Relaxed structures: Cu2MoSe4

The Cu and Mo atoms of Cu2MoSe4 were arranged in different patterns on the sites that they share. All patterns used one cell of 14 atoms with 6 of these sites, and the atoms and the lattice relaxed.

Cu2MoSe4 (Fmm2), relaxed in r2SCAN+rVV10 (VASP):
{"group": "Fmm2", "cell": {"a": 7.793, "b": 7.797, "c": 10.732}, "sites": [["Cu", "8b", 0.25, 0.25, 0], ["Mo", "4a", 0, 0, 0], ["Se", "8c", 0, 0.2438, 0.869], ["Se", "8d", 0.2439, 0, 0.131]]}

Cu2MoSe4 (started in Fmm2), relaxed in rev-vdW-DF2 (VASP) (doubtful: it relaxed to a cell whose proportions differ from the given one's by over 8%):
{"group": "I-42m", "cell": {"a": 5.525, "c": 10.686}, "sites": [["Cu", "4c", 0, 0.5, 0], ["Mo", "2a", 0, 0, 0], ["Se", "8i", 0.2436, 0.2436, 0.1338]]}

Cu2MoSe4 (C2), relaxed in r2SCAN+rVV10 (VASP):
{"group": "C2", "cell": {"a": 7.68, "b": 10.82, "c": 5.361, "beta": 134.23}, "sites": [["Cu", "2a", 0, 0.9997, 0], ["Cu", "2b", 0, 0.0003, 0.5], ["Mo", "2b", 0, 0.5, 0.5], ["Se", "4c", 0.2371, 0.632, 0.9868], ["Se", "4c", 0.2372, 0.3679, 0.4872]]}

Cu2MoSe4 (started in C2), relaxed in rev-vdW-DF2 (VASP) (doubtful: it relaxed to a cell whose proportions differ from the given one's by over 8%):
{"group": "I222", "cell": {"a": 5.375, "b": 5.512, "c": 10.741}, "sites": [["Cu", "2a", 0, 0, 0], ["Cu", "2b", 0, 0.5, 0.5], ["Mo", "2d", 0, 0.5, 0], ["Se", "8k", 0.2491, 0.2354, 0.365]]}

Cu2MoSe4 (Aem2), relaxed in rev-vdW-DF2 (VASP) (doubtful: it relaxed to a cell whose proportions differ from the given one's by over 8%):
{"group": "Aem2", "cell": {"a": 7.737, "b": 7.111, "c": 11.149}, "sites": [["Cu", "4a", 0, 0, 0.2399], ["Cu", "4c", 0.2375, 0.25, 0.7361], ["Mo", "4b", 0.5, 0, 0.2766], ["Se", "4c", 0.0055, 0.25, 0.099], ["Se", "4c", 0.494, 0.25, 0.1221], ["Se", "8d", 0.2423, 0.0093, 0.3882]]}

Cu2MoSe4 (Ama2), unstable to distortion according to a learned potential, relaxed in rev-vdW-DF2 (VASP):
{"group": "Ama2", "cell": {"a": 6.862, "b": 8.192, "c": 9.824}, "sites": [["Cu", "4a", 0, 0, 0.2749], ["Cu", "4b", 0.25, 0.2581, 0.7792], ["Mo", "4a", 0, 0, 0.6741], ["Se", "4b", 0.25, 0.0067, 0.4488], ["Se", "4b", 0.25, 0.4786, 0.3575], ["Se", "8c", 0.0156, 0.2114, 0.1077]]}
